Relaxed surfaces of SrSiCu (Immm)

Miller indices refer to the conventional cell with roughly a = 4.1 Å, b = 7.2 Å, c = 9.2 Å. A slab's termination, or an adsorbate's site, needn't be the most stable one. Unless it was free, the lattice is the bulk crystal's, which may come from another functional.

A (011) slab (4 Cu, 4 Si and 4 Sr atoms), relaxed in r2SCAN:
12
Lattice="4.1733 0 0 2.0866 5.8043 0 0 0 24.576" pbc="T T F"
Cu 4.173 0.661 7.913
Sr 2.087 3.314 8.072
Si 2.087 0.045 8.422
Si 4.173 4.445 10.37
Sr 4.173 1.208 10.963
Cu 2.087 3.71 11.266
Cu 2.087 2.095 13.31
Sr 4.173 4.597 13.613
Si 4.173 1.359 14.206
Si 2.087 5.759 16.154
Sr 2.087 2.49 16.504
Cu 4.173 5.143 16.663

A (011) slab with H added as an adsorbate (8 Cu, 1 H, 8 Si and 8 Sr atoms), relaxed in r2SCAN with the first 12 atoms held:
25
Lattice="2.0866 5.8043 0 -8.3466 0 0 0 0 24.576" pbc="T T F"
Cu -4.173 0.661 6.663
Cu 0 0.661 6.663
Sr -6.26 3.314 6.822
Sr -2.087 3.314 6.822
Si -6.26 0.045 7.172
Si -2.087 0.045 7.172
Si -4.173 4.445 9.12
Si 0 4.445 9.12
Sr -4.173 1.208 9.713
Sr 0 1.208 9.713
Cu -6.26 3.71 10.016
Cu -2.087 3.71 10.016
Cu -6.26 2.061 12.127
Cu -2.083 2.089 12.1
Sr -4.177 4.612 12.378
Sr 0.001 4.595 12.353
Si -4.153 1.398 12.929
Si -0.018 1.413 12.958
Si -2.162 5.723 14.775
Si -6.175 5.77 14.835
Sr -2.133 2.506 15.339
Cu 0.005 5.214 15.299
Sr -6.192 2.444 15.352
Cu -4.171 4.908 15.565
H -4.168 3.512 16.389

A (011) slab with N added as an adsorbate (8 Cu, 1 N, 8 Si and 8 Sr atoms), relaxed in r2SCAN with the first 12 atoms held:
25
Lattice="2.0866 5.8043 0 -8.3466 0 0 0 0 24.576" pbc="T T F"
Cu -4.173 0.661 6.663
Cu 0 0.661 6.663
Sr -6.26 3.314 6.822
Sr -2.087 3.314 6.822
Si -6.26 0.045 7.172
Si -2.087 0.045 7.172
Si -4.173 4.445 9.12
Si 0 4.445 9.12
Sr -4.173 1.208 9.713
Sr 0 1.208 9.713
Cu -6.26 3.71 10.016
Cu -2.087 3.71 10.016
Cu -6.274 2.064 12.084
Cu -2.12 2.171 12.064
Sr -4.207 4.627 12.376
Sr 0.042 4.681 12.426
Si -4.16 1.331 12.855
Si -0.065 1.565 12.954
N -5.442 4.44 14.539
Si -0.063 0.068 14.863
Si -4.093 0.161 14.934
Sr -2.064 2.62 15.224
Sr -6.309 2.45 15.375
Cu -3.988 5.174 15.412
Cu -0.011 5.35 15.697

A (011) slab with N added as an adsorbate (8 Cu, 1 N, 8 Si and 8 Sr atoms), relaxed in r2SCAN with the first 12 atoms held:
25
Lattice="2.0866 5.8043 0 -8.3466 0 0 0 0 24.576" pbc="T T F"
Cu -4.173 0.661 6.663
Cu 0 0.661 6.663
Sr -6.26 3.314 6.822
Sr -2.087 3.314 6.822
Si -6.26 0.045 7.172
Si -2.087 0.045 7.172
Si -4.173 4.445 9.12
Si 0 4.445 9.12
Sr -4.173 1.208 9.713
Sr 0 1.208 9.713
Cu -6.26 3.71 10.016
Cu -2.087 3.71 10.016
Cu -6.302 2.115 12.061
Cu -2.048 2.101 12.104
Sr -4.144 4.664 12.318
Sr 0.029 4.624 12.487
Si -4.177 1.49 12.864
Si 0.005 1.336 12.965
Si -4.306 0.237 14.824
Si 1.935 5.644 14.921
N 0.714 4.372 14.991
Sr -1.752 2.873 15.215
Sr -6.253 2.494 15.348
Cu -4.239 5.169 15.323
Cu -0.305 5.713 15.787

A (011) slab with N added as an adsorbate (8 Cu, 1 N, 8 Si and 8 Sr atoms), relaxed in r2SCAN with the first 12 atoms held:
25
Lattice="2.0866 5.8043 0 -8.3466 0 0 0 0 24.576" pbc="T T F"
Cu -4.173 0.661 6.663
Cu 0 0.661 6.663
Sr -6.26 3.314 6.822
Sr -2.087 3.314 6.822
Si -6.26 0.045 7.172
Si -2.087 0.045 7.172
Si -4.173 4.445 9.12
Si 0 4.445 9.12
Sr -4.173 1.208 9.713
Sr 0 1.208 9.713
Cu -6.26 3.71 10.016
Cu -2.087 3.71 10.016
Cu -6.218 2.105 12.069
Cu -2.172 2.166 12.087
Sr -4.287 4.649 12.415
Sr 0.113 4.776 12.417
Si -0.022 1.708 12.794
Si -4.193 1.371 12.977
N -6.244 4.691 14.833
Si -0.066 0.606 14.874
Si -2.078 5.77 15
Sr -2.215 2.61 15.293
Cu -4.306 5.095 15.319
Cu 0.107 5.077 15.346
Sr -6.11 2.423 15.385

A (011) slab (8 Cu, 8 Si and 8 Sr atoms), relaxed in r2SCAN with the first 12 atoms held:
24
Lattice="2.0866 5.8043 0 -8.3466 0 0 0 0 24.576" pbc="T T F"
Cu -4.173 0.661 6.663
Cu 0 0.661 6.663
Sr -6.26 3.314 6.822
Sr -2.087 3.314 6.822
Si -6.26 0.045 7.172
Si -2.087 0.045 7.172
Si -4.173 4.445 9.12
Si 0 4.445 9.12
Sr -4.173 1.208 9.713
Sr 0 1.208 9.713
Cu -6.26 3.71 10.016
Cu -2.087 3.71 10.016
Cu -6.261 2.065 12.081
Cu -2.088 2.067 12.08
Sr -4.173 4.58 12.361
Sr -0.002 4.581 12.361
Si -4.174 1.35 12.954
Si -0.003 1.347 12.952
Si -6.262 5.739 14.901
Si -2.089 5.742 14.904
Sr -6.264 2.476 15.251
Sr -2.087 2.477 15.252
Cu -4.176 5.13 15.414
Cu -0.003 5.13 15.41
